Relaxed crystal structures

Li6Ni2N3 (Amm2), relaxed in r2SCAN:
{"group": "Amm2", "cell": {"a": 3.488, "b": 11.096, "c": 6.36}, "sites": [["Li", "2a", 0, 0, 0], ["Li", "2b", 0.5, 0, 0.3315], ["Li", "4d", 0, 0.1209, 0.5745], ["Li", "4d", 0, 0.1648, 0.216], ["Ni", "4e", 0.5, 0.1804, 0.8913], ["N", "2a", 0, 0, 0.3406], ["N", "4d", 0, 0.1797, 0.8911]]}

Li4FeN2 (P-1), relaxed in r2SCAN:
{"group": "P-1", "cell": {"a": 4.779, "b": 5.232, "c": 6.41, "alpha": 98.27, "beta": 102.88, "gamma": 100.01}, "sites": [["Li", "2i", 0.0298, 0.2867, 0.0611], ["Li", "2i", 0.1529, 0.9577, 0.3799], ["Li", "2i", 0.2052, 0.5293, 0.4254], ["Li", "2i", 0.367, 0.5514, 0.8401], ["Fe", "2i", 0.4314, 0.0453, 0.8287], ["N", "2i", 0.1335, 0.7898, 0.6657], ["N", "2i", 0.3217, 0.6596, 0.1743]]}

Li5FeN2 (Immm), relaxed in r2SCAN:
{"group": "Immm", "cell": {"a": 3.678, "b": 6.32, "c": 7.575}, "sites": [["Li", "2a", 0, 0, 0], ["Li", "8l", 0, 0.3302, 0.2238], ["Fe", "2c", 0.5, 0.5, 0], ["N", "4i", 0, 0, 0.2575]]}

Li2FeN (P6/mmm), relaxed in r2SCAN:
{"group": "P6/mmm", "cell": {"a": 3.745, "c": 3.628}, "sites": [["N", "1a", 0, 0, 0], ["Fe", "1b", 0, 0, 0.5], ["Li", "2c", "1/3", "2/3", 0]]}

Li4MnNiN2 (Pmma), relaxed in r2SCAN:
{"group": "Pmma", "cell": {"a": 3.732, "b": 7.191, "c": 6.368}, "sites": [["Li", "4k", 0.25, 0.2423, 0.083], ["Li", "4k", 0.25, 0.2942, 0.4148], ["Mn", "2e", 0.25, 0, 0.7063], ["Ni", "2f", 0.25, 0.5, 0.7633], ["N", "4k", 0.25, 0.2541, 0.7491]]}

Li5MnN2 (P6/mmm), relaxed in r2SCAN:
{"group": "P6/mmm", "cell": {"a": 3.659, "c": 7.66}, "sites": [["Mn", "1a", 0, 0, 0], ["Li", "1b", 0, 0, 0.5], ["N", "2e", 0, 0, 0.252], ["Li", "4h", "1/3", "2/3", 0.24]]}

Li3MnN2 (I-42d), relaxed in r2SCAN:
{"group": "I-42d", "cell": {"a": 4.811, "c": 9.525}, "sites": [["Mn", "4a", 0, 0, 0], ["Li", "4b", 0, 0, 0.5], ["Li", "8c", 0, 0, 0.2616], ["N", "8d", 0.2179, 0.25, 0.125]]}

Li3MnN2 (Pn-3m), relaxed in r2SCAN:
{"group": "Pn-3m", "origin": 1, "cell": {"a": 4.767}, "sites": [["Mn", "2a", 0, 0, 0], ["N", "4b", 0.25, 0.25, 0.25], ["Li", "6d", 0, 0.5, 0.5]]}

Li5Mn2N4 (P-42m), relaxed in r2SCAN:
{"group": "P-42m", "cell": {"a": 4.812, "c": 4.79}, "sites": [["Mn", "1a", 0, 0, 0], ["Mn", "1d", 0.5, 0.5, 0], ["Li", "1c", 0, 0, 0.5], ["Li", "2e", 0.5, 0, 0], ["Li", "2f", 0.5, 0, 0.5], ["N", "4n", 0.22, 0.22, 0.2095]]}

Li5Mn3N6 (P31m), relaxed in r2SCAN:
{"group": "P31m", "cell": {"a": 5.124, "c": 5.242}, "sites": [["Mn", "3c", 0.3304, 0, 0], ["N", "1a", 0, 0, 0.1904], ["N", "2b", "1/3", "2/3", 0.2162], ["N", "3c", 0.6646, 0, 0.7996], ["Li", "2b", "1/3", "2/3", 0.6353], ["Li", "3c", 0.6977, 0, 0.3932]]}

Li7Mn3N6 (P-31m), relaxed in r2SCAN:
{"group": "P-31m", "cell": {"a": 5.352, "c": 5.223}, "sites": [["Mn", "1a", 0, 0, 0], ["Mn", "2c", "1/3", "2/3", 0], ["N", "6k", 0.3169, 0, 0.2159], ["Li", "6k", 0.3607, 0, 0.6506], ["Li", "1b", 0, 0, 0.5]]}

Li7Mn4N8 (P3m1), relaxed in r2SCAN:
{"group": "P3m1", "cell": {"a": 5.944, "c": 5.246}, "sites": [["Mn", "3d", 0.1641, 0.8359, 0], ["Mn", "1c", "2/3", "1/3", 0.0262], ["N", "1a", 0, 0, 0.1917], ["N", "3d", 0.5012, 0.4988, 0.2213], ["N", "3d", 0.8326, 0.1674, 0.8073], ["N", "1b", "1/3", "2/3", 0.7981], ["Li", "3d", 0.5025, 0.4975, 0.6425], ["Li", "3d", 0.8502, 0.1498, 0.3986], ["Li", "1b", "1/3", "2/3", 0.3716]]}

Li5Mn4N6 (Cm), relaxed in r2SCAN:
{"group": "Cm", "cell": {"a": 5.406, "b": 9.039, "c": 5.369, "beta": 91.52}, "sites": [["Li", "2a", 0, 0, 0], ["Li", "4b", 0.0427, 0.3304, 0.9818], ["Li", "4b", 0.3607, 0.3299, 0.2899], ["Mn", "2a", 0.3584, 0, 0.2693], ["Mn", "2a", 0.7063, 0, 0.6361], ["Mn", "4b", 0.1949, 0.1638, 0.6529], ["N", "2a", 0.0449, 0, 0.429], ["N", "2a", 0.3348, 0, 0.8848], ["N", "4b", 0.0276, 0.3352, 0.4455], ["N", "4b", 0.3653, 0.3307, 0.8411]]}
